Relaxed structures from a DFT study of an O vacancy near the interface of amorphous HfO2 on amorphous In3GaZn2O8

They can include metastable forms and reference structures, such as a clean host or a free molecule. Learned potentials proposed many of the starting structures, and made any amorphous part.

A reaction's end (Ga10H2Hf40In30O159Zn20), relaxed in r2SCAN:
261
Lattice="11 0 0 0 11 0 0 0 26.6804" pbc="T T T"
In 1.679 9.264 0.256
O 4.266 5.747 0.352
O 5.037 0.018 0.513
Ga 0.823 4.088 0.735
O 3.429 8.278 0.739
In 9.611 1.839 0.942
O 10.478 5.396 0.897
Zn 5.043 1.883 1.076
O 0.354 7.805 1.121
O 6.968 5.311 1.432
Zn 6.875 7.401 1.401
O 7.381 9.657 1.469
O 8.821 7.348 1.604
In 9.584 9.394 1.789
O 0.555 2.615 1.905
O 0.675 10.23 1.902
In 1.862 0.965 1.988
O 1.899 5.055 1.992
In 4.842 9.517 1.96
In 3.62 6.518 2.139
Zn 7.195 0.426 2.261
In 8.85 5.267 2.339
O 3.549 2.172 2.419
Zn 5.888 4.124 2.449
Ga 0.689 6.465 2.39
O 9.206 0.412 2.474
O 6.4 2.282 2.506
O 9.117 3.203 2.763
O 5.358 7.617 2.76
O 3.107 10.421 2.94
Zn 2.998 3.806 3.299
O 2.065 7.346 3.298
O 4.572 5.026 3.478
O 5.767 10.721 3.54
O 10.477 5.919 3.661
In 1.509 9.262 3.704
Zn 4.225 0.869 3.831
O 10.239 9.098 3.89
Zn 7.719 2.44 3.967
In 10.969 3.403 3.98
O 7.864 5.627 4.245
O 0.667 1.289 4.26
In 9.924 0.138 4.511
In 5.755 6.586 4.664
In 9.216 7.383 4.668
O 1.833 3.947 4.8
O 7.261 8.107 4.88
O 7.987 0.701 4.951
In 6.619 9.957 5.323
O 3.477 1.358 5.486
O 9.772 3.663 5.646
O 7.03 3.104 5.684
O 3.815 6.923 5.669
O 1.829 9.313 5.76
Ga 8.068 4.658 5.863
In 1.517 1.177 6.226
In 2.591 5.275 6.218
O 4.724 9.723 6.332
O 6.296 5.521 6.373
O 10.64 0.052 6.52
Ga 3.335 8.48 6.523
O 9.885 7.936 6.555
Ga 4.237 0.427 6.9
Zn 5.479 3.602 6.875
In 7.614 1.44 6.967
Zn 0.298 9.181 6.977
O 7.442 10.364 7.213
O 5.548 1.582 7.418
O 3.805 4.246 7.506
O 8.801 5.316 7.459
O 1 5.54 7.48
In 10.562 3.986 7.671
O 2.713 0.316 7.901
O 0.838 2.267 7.928
Ga 9.139 7.054 7.946
O 9.065 2.332 8.097
Zn 6.355 6.069 8.182
O 2.829 8.101 8.264
In 10.305 0.585 8.569
O 6.322 4.088 8.811
O 7.531 7.559 8.759
O 0.482 9.764 8.863
Zn 1.463 6.731 8.979
In 7.014 9.677 9.1
O 10.404 7.023 9.295
Zn 5.404 1.318 9.424
Zn 2.127 1.942 9.354
In 2.626 9.804 9.519
In 4.298 4.473 9.557
O 4.957 10.387 9.6
O 7.272 1.213 9.72
O 9.042 10.03 9.743
In 8.004 3.364 9.769
O 10.038 4.245 9.809
O 5.266 6.435 9.834
O 3.977 2.454 9.893
O 2.641 5.658 10.251
Ga 10.504 8.8 10.265
O 10.426 1.199 10.53
O 2.306 0.46 10.744
O 1.324 8.021 10.717
Ga 9.8 5.909 10.796
In 7.009 7.062 11.008
In 3.763 7.2 11.124
O 1.651 2.975 11.197
O 8.004 5.258 11.186
O 6.628 9.088 11.169
In 8.52 0.565 11.258
O 9.165 7.664 11.349
In 10.603 3.035 11.59
O 3.534 9.162 11.611
Ga 5.141 10.134 11.568
O 8.491 2.694 11.79
Zn 0.763 0.39 11.863
In 3.557 1.931 11.935
O 4.053 4.08 12.116
In 2.024 4.801 12.126
O 10.81 9.695 12.102
O 5.428 0.893 12.242
O 10.857 5.239 12.207
O 5.4 6.758 12.554
In 1.348 8.342 12.799
Zn 8.07 4.217 12.931
O 8.058 10.685 13.042
In 9.139 8.794 13.121
O 10.832 1.529 13.166
O 2.609 6.603 13.202
Ga 4.99 5.099 13.285
O 2.614 1.019 13.581
O 5.211 9.851 13.68
O 6.417 4.122 13.837
O 10.72 7.5 13.903
O 1.238 3.958 13.984
Zn 5.88 8.051 13.983
O 7.73 7.699 14.089
Hf 6.373 0.417 14.22
Zn 3.39 10.382 14.316
Hf 10.967 5.589 14.426
O 9.163 4.652 14.473
Zn 9.789 0.772 14.692
Hf 1.192 2.058 14.713
O 2.252 8.778 14.696
O 4.337 5.298 15.034
O 5.242 1.94 15.113
O 0.517 0 15.388
O 8.091 0.46 15.39
Hf 3.159 6.984 15.358
Zn 8.272 6.647 15.552
O 10.42 2.489 15.661
O 4.929 7.959 15.685
Hf 5.856 3.918 15.811
O 1.495 5.943 15.857
O 2.495 2.398 16.235
O 5.88 10.742 16.185
O 10.002 5.947 16.338
O 3.164 10.726 16.274
O 7.498 2.799 16.422
Hf 9.247 3.889 16.529
O 7.032 5.395 16.482
Hf 1.399 9.747 16.626
Hf 4.379 1.199 16.841
O 7.659 7.91 17.044
Hf 5.845 8.914 17.206
Hf 7.827 0.927 17.326
O 2.605 7.822 17.315
O 10.89 8.305 17.29
O 4.687 3.413 17.386
O 0.178 4.103 17.612
O 9.562 10.733 17.573
Hf 0.673 6.407 17.701
Hf 2.065 3.319 17.932
Hf 9.125 8.857 18.202
O 5.985 1.259 18.337
O 9.275 2.078 18.262
O 8.611 4.618 18.389
Hf 7.162 6.095 18.469
O 5.388 7.349 18.491
O 4.525 9.848 18.549
O 7.283 10.029 18.48
O 1.383 10.626 18.453
O 3.411 1.845 18.67
O 2.234 5.209 18.698
O 0.95 2.076 19.067
H 5.833 4.806 19.058
Hf 10.557 0.531 19.203
Hf 3.563 8.09 19.299
Hf 5.25 2.958 19.431
O 8.567 7.311 19.383
Hf 10.135 3.606 19.481
O 10.705 5.79 19.522
O 1.447 7.683 19.678
O 10.073 9.53 19.898
Hf 5.963 10.638 20.038
Hf 2.583 0.583 20.051
O 6.925 2.786 20.402
H 7.301 5.71 20.367
O 4.654 1.069 20.703
O 9.943 1.846 20.709
Hf 1.51 5.744 20.652
O 3.604 6.592 20.666
O 2.784 9.61 20.69
O 0.746 0.122 20.982
O 0.731 3.871 20.952
O 9.12 4.324 21.038
O 5.2 9.062 21.009
O 4.326 3.744 21.083
Hf 9.185 6.312 21.053
Hf 0.695 9.027 21.157
O 7.447 10.751 21.316
O 2.398 1.847 21.668
O 0.042 6.958 21.855
Hf 0.429 2.086 22.055
Hf 7.502 3.627 22.063
O 8.025 7.627 22.104
Hf 4.329 5.51 22.256
O 6.308 5.229 22.479
Hf 4.19 2.142 22.644
O 2.213 5.641 22.556
Hf 3.912 9.121 22.586
Hf 8.193 9.552 22.634
O 1.943 8.552 22.793
O 10.203 9.421 22.757
O 4.202 0.025 23.096
O 6.212 2.375 23.209
O 8.686 5.345 23.183
O 8.872 2.606 23.315
O 4.782 7.367 23.307
O 3.989 4.026 23.615
O 0.642 0.647 23.717
O 0.447 3.222 23.776
Hf 7.17 6.648 23.826
Hf 1.283 6.886 23.817
O 7.216 8.718 24.238
O 8.6 10.935 24.241
O 3.216 1.822 24.541
Hf 9.727 4.153 24.509
Hf 7.515 1.723 24.683
Hf 10.487 10.256 24.667
O 6.109 0.222 24.924
O 10.838 5.92 24.871
O 3.696 9.203 24.856
O 5.681 5.787 25.04
O 2.742 6.317 25.045
O 0.549 8.508 25.225
Hf 4.108 0.114 25.256
Hf 1.181 1.884 25.268
O 8.061 3.514 25.535
Hf 3.864 4.318 25.599
O 8.279 6.397 25.557
Hf 4.415 7.386 25.626
Hf 7.257 9.904 26.064
O 10.827 0.569 26.179
O 10.609 3.121 26.18
O 9.264 9.17 26.215
O 5.292 3.152 26.346
O 2.169 3.504 26.285
Zn 6.779 4.722 26.294
Hf 9.97 7.117 26.347
O 2.365 0.325 26.509
O 5.998 8.306 26.543
O 7.917 0.962 26.643

A reaction's end (Ga10H2Hf40In30O159Zn20), relaxed in r2SCAN:
261
Lattice="11 0 0 0 11 0 0 0 26.6804" pbc="T T T"
O 4.278 5.739 0.306
In 1.704 9.292 0.301
O 5.044 10.982 0.474
Ga 0.811 4.087 0.735
O 3.465 8.271 0.695
O 10.459 5.378 0.848
In 9.601 1.83 0.966
Zn 5.03 1.855 1.071
O 0.401 7.769 1.103
O 6.951 5.295 1.409
Zn 6.882 7.405 1.415
O 8.834 7.341 1.535
O 7.389 9.659 1.455
In 9.608 9.376 1.817
O 0.511 2.627 1.878
O 0.689 10.208 1.921
O 1.906 5.039 1.993
In 4.819 9.522 1.988
In 3.649 6.486 2.118
In 1.777 0.982 2.21
In 8.844 5.27 2.309
Zn 7.223 0.369 2.385
O 3.521 2.174 2.389
Ga 0.726 6.467 2.409
O 9.221 0.389 2.48
O 6.35 2.221 2.535
Zn 5.924 4.093 2.491
O 9.074 3.2 2.731
O 5.37 7.608 2.731
O 3.114 10.417 2.981
Zn 3.001 3.791 3.347
O 2.117 7.334 3.292
O 4.571 5.011 3.471
O 10.499 5.866 3.642
O 5.779 10.664 3.573
Zn 4.316 0.921 3.779
In 1.553 9.229 3.802
O 10.272 9.057 3.899
Zn 7.731 2.422 3.968
In 10.924 3.472 3.968
O 0.678 1.32 4.207
O 7.862 5.615 4.213
In 9.961 0.111 4.542
In 5.757 6.575 4.66
In 9.234 7.361 4.706
O 8.007 0.676 4.949
O 1.826 3.836 4.878
O 7.265 8.074 4.905
O 3.524 1.422 5.413
In 6.648 9.925 5.38
O 7.022 3.086 5.666
O 9.749 3.678 5.661
O 3.862 6.886 5.745
Ga 8.047 4.657 5.845
O 1.879 9.158 5.863
In 1.55 1.473 6.175
In 2.596 5.252 6.236
O 6.285 5.477 6.357
O 4.742 9.727 6.397
O 10.752 0.138 6.524
O 9.87 8.017 6.576
Ga 3.413 8.43 6.617
Ga 4.238 0.466 6.814
Zn 5.462 3.583 6.84
In 7.627 1.446 6.956
Zn 0.305 9.242 6.975
O 7.485 10.372 7.255
O 5.558 1.572 7.424
O 8.772 5.382 7.439
O 0.969 5.588 7.442
O 3.778 4.167 7.515
In 10.512 4.042 7.682
O 2.717 0.476 7.833
Ga 9.109 7.123 7.945
O 0.832 2.375 7.959
O 9.049 2.346 8.126
Zn 6.441 6.052 8.152
O 2.98 8.119 8.449
In 10.342 0.629 8.561
O 6.351 4.078 8.799
O 7.515 7.596 8.785
O 0.527 9.777 8.891
Zn 1.345 6.666 8.992
In 7.037 9.717 9.146
O 10.359 7.049 9.306
Zn 5.383 1.295 9.399
Zn 2.125 2.095 9.377
In 2.633 10.032 9.381
In 4.356 4.458 9.537
O 4.869 10.378 9.68
O 7.241 1.157 9.752
In 8.002 3.353 9.79
O 10.019 4.281 9.828
O 5.309 6.42 9.78
O 9.084 10.039 9.778
O 4.005 2.461 9.935
O 2.677 5.629 10.178
Ga 10.523 8.8 10.275
O 10.446 1.234 10.535
In 3.671 7.453 10.507
O 1.306 7.878 10.737
O 2.313 0.514 10.766
Ga 9.777 5.931 10.825
In 6.964 7.067 11.042
O 1.663 3.006 11.197
O 7.985 5.269 11.231
O 6.591 9.103 11.188
In 8.543 0.583 11.26
O 9.14 7.672 11.379
In 10.621 3.07 11.613
Ga 5.084 10.112 11.627
Zn 0.752 0.385 11.843
O 8.507 2.698 11.801
O 3.488 9.085 11.759
In 3.557 1.941 11.96
In 2.09 4.851 12.061
O 10.867 9.671 12.09
O 4.063 4.055 12.181
O 10.913 5.262 12.185
O 5.412 0.896 12.323
O 5.387 6.726 12.579
In 1.406 8.296 12.787
Zn 8.091 4.229 12.942
In 9.17 8.842 13.111
O 8.053 10.736 13.058
O 10.842 1.519 13.183
Ga 5.029 5.087 13.304
O 2.262 6.426 13.508
O 2.65 0.962 13.611
O 5.222 9.839 13.708
O 1.287 3.869 13.938
O 6.442 4.049 13.872
O 10.7 7.526 13.946
Zn 5.846 8.005 13.959
Hf 6.372 0.411 14.203
O 7.728 7.901 14.175
Zn 3.358 10.265 14.27
O 9.34 4.593 14.378
Hf 0.137 5.606 14.366
Zn 9.781 0.78 14.692
Hf 1.238 2.028 14.677
O 2.211 8.71 14.749
O 4.377 5.235 15.1
O 5.209 1.967 15.326
O 8.089 0.433 15.41
Hf 3.106 6.89 15.414
O 0.45 10.934 15.39
Zn 8.493 6.802 15.453
O 10.515 2.455 15.736
O 4.869 7.917 15.664
Hf 5.91 3.909 15.823
O 1.556 5.709 16.013
O 2.584 2.418 16.235
O 7.228 5.427 16.164
O 3.078 10.626 16.241
O 5.851 10.698 16.162
O 7.569 2.785 16.344
O 10.074 5.976 16.268
Hf 9.273 3.918 16.385
Hf 1.287 9.681 16.621
Hf 4.275 1.007 16.86
O 7.589 7.826 17.067
Hf 5.784 8.883 17.155
Hf 7.796 0.916 17.313
O 2.467 7.78 17.331
O 10.76 8.288 17.379
O 0.007 4.115 17.687
Hf 0.624 6.428 17.707
O 9.45 10.648 17.673
Hf 1.854 3.327 17.859
O 5.582 4.29 17.947
Hf 7.041 5.98 18.117
O 8.512 4.614 18.229
O 5.941 1.297 18.286
O 9.222 2.03 18.303
O 5.255 7.329 18.395
Hf 8.989 8.77 18.353
O 1.298 10.651 18.432
O 4.452 9.919 18.45
O 7.188 9.972 18.501
O 3.453 2.058 18.576
O 2.163 5.108 18.751
O 0.93 2.062 19.094
Hf 10.472 0.528 19.228
Hf 3.533 8.141 19.341
O 8.268 7.119 19.427
Hf 5.25 2.944 19.482
Hf 9.941 3.655 19.48
O 10.643 5.892 19.514
O 1.463 7.701 19.741
H 5.744 6.01 19.915
Hf 2.502 0.704 20.009
O 9.98 9.445 20.001
Hf 5.884 10.626 20.007
H 6.323 5.665 20.265
O 6.895 2.761 20.448
O 4.568 1.091 20.634
O 3.613 6.58 20.64
O 9.84 1.908 20.718
O 8.676 4.56 20.741
Hf 1.489 5.746 20.652
O 2.726 9.732 20.676
O 5.076 9.012 20.866
O 0.669 0.173 20.971
O 0.451 3.968 21.004
O 4.352 3.796 21.082
Hf 9.264 6.397 21.124
Hf 0.704 9.077 21.192
O 7.328 10.708 21.326
O 2.326 1.945 21.634
O 0.082 6.985 21.884
Hf 0.332 2.126 22.096
Hf 7.515 3.599 22.126
O 8.009 7.65 22.066
Hf 4.334 5.555 22.298
O 6.364 5.254 22.409
O 2.215 5.633 22.528
Hf 4.155 2.167 22.639
Hf 3.904 9.152 22.58
Hf 8.215 9.573 22.63
O 1.97 8.573 22.784
O 10.229 9.412 22.767
O 4.201 0.059 23.047
O 8.793 5.347 23.072
O 6.195 2.366 23.189
O 4.82 7.4 23.237
O 8.942 2.614 23.272
O 4.011 4.041 23.602
O 0.611 0.675 23.707
O 0.468 3.256 23.788
Hf 7.223 6.648 23.823
Hf 1.313 6.897 23.833
O 7.269 8.71 24.213
O 8.633 10.951 24.194
O 3.223 1.846 24.513
Hf 9.755 4.189 24.541
Hf 7.532 1.695 24.672
Hf 10.501 10.247 24.695
O 3.767 9.204 24.792
O 6.13 0.208 24.887
O 10.902 5.916 24.872
O 5.715 5.798 24.983
O 2.804 6.309 24.977
Hf 4.113 0.122 25.24
O 0.583 8.502 25.22
Hf 1.182 1.862 25.292
O 8.001 3.55 25.407
O 8.369 6.33 25.468
Hf 3.845 4.302 25.593
Hf 4.455 7.396 25.62
Hf 7.264 9.909 26.079
O 10.826 0.549 26.189
O 10.574 3.094 26.154
O 9.269 9.164 26.185
O 5.271 3.127 26.323
O 2.141 3.521 26.256
Zn 6.732 4.682 26.294
Hf 10.006 7.125 26.347
O 2.362 0.292 26.402
O 6.067 8.261 26.485
O 7.935 0.978 26.587

A reaction's end (Ga10H2Hf40In30O159Zn20), relaxed in r2SCAN:
261
Lattice="11 0 0 0 11 0 0 0 26.6804" pbc="T T T"
O 4.263 5.747 0.349
In 1.676 9.264 0.253
O 5.034 0.018 0.509
Ga 0.82 4.088 0.731
O 3.426 8.278 0.736
In 9.608 1.84 0.939
O 10.475 5.396 0.894
Zn 5.042 1.883 1.073
O 0.35 7.806 1.119
O 6.965 5.312 1.43
Zn 6.872 7.402 1.399
O 7.378 9.658 1.467
O 8.817 7.348 1.601
In 9.582 9.394 1.786
O 0.552 2.615 1.901
O 0.672 10.231 1.899
In 1.86 0.965 1.984
O 1.896 5.056 1.988
In 4.839 9.517 1.956
In 3.617 6.519 2.136
Zn 7.193 0.426 2.26
In 8.847 5.267 2.336
O 3.547 2.172 2.415
Zn 5.885 4.124 2.446
Ga 0.685 6.466 2.387
O 9.203 0.412 2.471
O 6.398 2.282 2.503
O 9.115 3.204 2.76
O 5.354 7.617 2.757
O 3.104 10.422 2.936
Zn 2.995 3.806 3.295
O 2.062 7.347 3.294
O 4.569 5.026 3.475
O 5.763 10.722 3.537
O 10.474 5.92 3.658
In 1.506 9.263 3.7
Zn 4.222 0.87 3.828
O 10.236 9.099 3.887
Zn 7.717 2.441 3.964
In 10.966 3.403 3.977
O 7.861 5.628 4.242
O 0.664 1.29 4.257
In 9.921 0.138 4.508
In 5.751 6.587 4.661
In 9.213 7.383 4.665
O 1.83 3.948 4.796
O 7.983 0.701 4.947
O 7.258 8.107 4.877
In 6.616 9.958 5.32
O 3.473 1.358 5.483
O 9.769 3.664 5.643
O 7.027 3.105 5.681
O 3.812 6.925 5.666
O 1.825 9.315 5.757
Ga 8.065 4.659 5.859
In 1.514 1.176 6.224
In 2.588 5.275 6.215
O 4.721 9.723 6.329
O 6.292 5.522 6.37
O 10.636 0.052 6.517
Ga 3.331 8.481 6.52
O 9.882 7.936 6.551
Ga 4.234 0.427 6.897
Zn 5.476 3.602 6.872
In 7.611 1.441 6.963
Zn 0.294 9.182 6.974
O 7.438 10.365 7.21
O 5.545 1.583 7.415
O 3.801 4.247 7.503
O 8.797 5.317 7.456
O 0.996 5.54 7.476
In 10.558 3.986 7.668
O 2.71 0.316 7.897
O 0.834 2.266 7.925
Ga 9.135 7.055 7.943
O 9.061 2.333 8.094
Zn 6.351 6.07 8.179
O 2.825 8.102 8.26
In 10.3 0.586 8.566
O 6.318 4.089 8.808
O 7.527 7.56 8.756
O 0.479 9.765 8.86
Zn 1.459 6.731 8.975
In 7.01 9.677 9.097
O 10.4 7.024 9.292
Zn 5.4 1.319 9.421
Zn 2.123 1.944 9.351
In 2.622 9.805 9.516
In 4.294 4.474 9.554
O 4.954 10.388 9.597
O 7.268 1.214 9.717
O 9.038 10.031 9.74
In 8 3.365 9.767
O 10.034 4.246 9.806
O 5.262 6.436 9.83
O 3.973 2.455 9.889
O 2.637 5.659 10.247
Ga 10.5 8.8 10.262
O 10.422 1.2 10.528
O 2.302 0.461 10.741
O 1.319 8.022 10.714
Ga 9.797 5.909 10.793
In 7.005 7.062 11.004
In 3.759 7.202 11.12
O 1.647 2.976 11.194
O 8 5.259 11.182
O 6.624 9.088 11.165
In 8.516 0.566 11.256
O 9.162 7.665 11.345
In 10.6 3.035 11.588
O 3.529 9.163 11.607
Ga 5.137 10.135 11.564
O 8.488 2.695 11.788
Zn 0.759 0.391 11.86
In 3.553 1.932 11.932
O 4.049 4.081 12.113
In 2.02 4.802 12.123
O 10.806 9.696 12.099
O 5.424 0.894 12.239
O 10.853 5.239 12.204
O 5.396 6.76 12.55
In 1.344 8.343 12.796
Zn 8.066 4.218 12.928
O 8.053 10.685 13.039
In 9.135 8.795 13.118
O 10.828 1.529 13.164
O 2.607 6.605 13.198
Ga 4.986 5.101 13.281
O 2.61 1.02 13.578
O 5.207 9.851 13.676
O 6.413 4.124 13.834
O 10.716 7.501 13.899
O 1.234 3.96 13.981
Zn 5.877 8.052 13.98
O 7.727 7.7 14.087
Hf 6.369 0.418 14.216
Zn 3.387 10.384 14.312
Hf 10.963 5.59 14.423
O 9.158 4.654 14.471
Zn 9.786 0.772 14.69
Hf 1.188 2.059 14.71
O 2.248 8.779 14.693
O 4.333 5.299 15.03
O 5.238 1.941 15.11
O 0.513 0.001 15.387
O 8.088 0.463 15.386
Hf 3.156 6.986 15.355
Zn 8.268 6.648 15.549
O 10.417 2.491 15.658
O 4.925 7.96 15.682
Hf 5.851 3.92 15.808
O 1.491 5.945 15.854
O 2.492 2.398 16.233
O 5.877 10.743 16.182
O 9.998 5.948 16.335
O 3.161 10.726 16.27
O 7.494 2.801 16.42
Hf 9.243 3.89 16.526
O 7.027 5.396 16.48
Hf 1.397 9.747 16.623
Hf 4.376 1.2 16.838
O 7.655 7.91 17.041
Hf 5.841 8.915 17.203
Hf 7.824 0.928 17.323
O 2.603 7.824 17.311
O 10.887 8.306 17.287
O 4.682 3.415 17.383
O 0.175 4.104 17.609
O 9.558 10.734 17.569
Hf 0.67 6.407 17.697
Hf 2.063 3.32 17.929
Hf 9.123 8.858 18.199
O 5.981 1.26 18.334
O 9.272 2.08 18.258
O 8.608 4.619 18.386
O 1.379 10.627 18.45
Hf 7.158 6.096 18.466
O 5.384 7.351 18.488
O 4.522 9.849 18.546
O 7.279 10.03 18.477
O 3.408 1.846 18.667
O 2.231 5.211 18.694
O 0.947 2.078 19.064
H 5.829 4.807 19.055
Hf 10.553 0.532 19.199
Hf 3.56 8.091 19.297
Hf 5.247 2.959 19.428
O 8.563 7.313 19.38
Hf 10.132 3.607 19.478
O 10.701 5.792 19.519
O 1.444 7.685 19.676
O 10.07 9.531 19.894
Hf 2.58 0.584 20.048
Hf 5.96 10.638 20.035
O 6.922 2.787 20.398
H 7.296 5.711 20.365
Hf 1.507 5.745 20.649
O 4.651 1.07 20.701
O 9.94 1.847 20.706
O 3.601 6.592 20.663
O 2.781 9.611 20.688
O 0.728 3.872 20.948
O 0.742 0.123 20.979
O 9.117 4.324 21.035
O 5.196 9.062 21.006
O 4.323 3.745 21.08
Hf 9.181 6.313 21.05
Hf 0.692 9.027 21.154
O 7.443 10.752 21.314
O 2.394 1.848 21.665
O 0.038 6.959 21.852
Hf 0.426 2.087 22.052
Hf 7.498 3.628 22.059
O 8.022 7.628 22.102
Hf 4.326 5.511 22.253
O 6.304 5.229 22.476
Hf 4.186 2.142 22.64
O 2.209 5.642 22.553
Hf 3.908 9.121 22.583
Hf 8.189 9.553 22.631
O 1.939 8.552 22.79
O 10.2 9.422 22.754
O 4.199 0.025 23.093
O 6.208 2.375 23.205
O 8.682 5.346 23.18
O 8.869 2.607 23.311
O 4.78 7.367 23.304
O 3.986 4.027 23.612
O 0.638 0.648 23.713
O 0.443 3.223 23.773
Hf 7.166 6.649 23.822
Hf 1.28 6.886 23.814
O 7.213 8.719 24.236
O 8.597 10.936 24.238
O 3.213 1.822 24.538
Hf 9.723 4.154 24.506
Hf 7.512 1.724 24.68
Hf 10.484 10.257 24.664
O 6.106 0.223 24.92
O 10.835 5.92 24.868
O 3.693 9.203 24.853
O 5.678 5.787 25.038
O 2.739 6.318 25.042
O 0.546 8.509 25.222
Hf 4.105 0.115 25.253
Hf 1.178 1.885 25.265
O 8.058 3.514 25.532
Hf 3.861 4.318 25.596
O 8.276 6.396 25.554
Hf 4.412 7.386 25.623
Hf 7.254 9.905 26.061
O 10.824 0.57 26.176
O 10.606 3.122 26.176
O 9.261 9.171 26.212
O 5.29 3.151 26.342
O 2.167 3.505 26.281
Zn 6.777 4.723 26.292
Hf 9.966 7.117 26.344
O 2.362 0.325 26.505
O 5.995 8.306 26.54
O 7.914 0.962 26.639
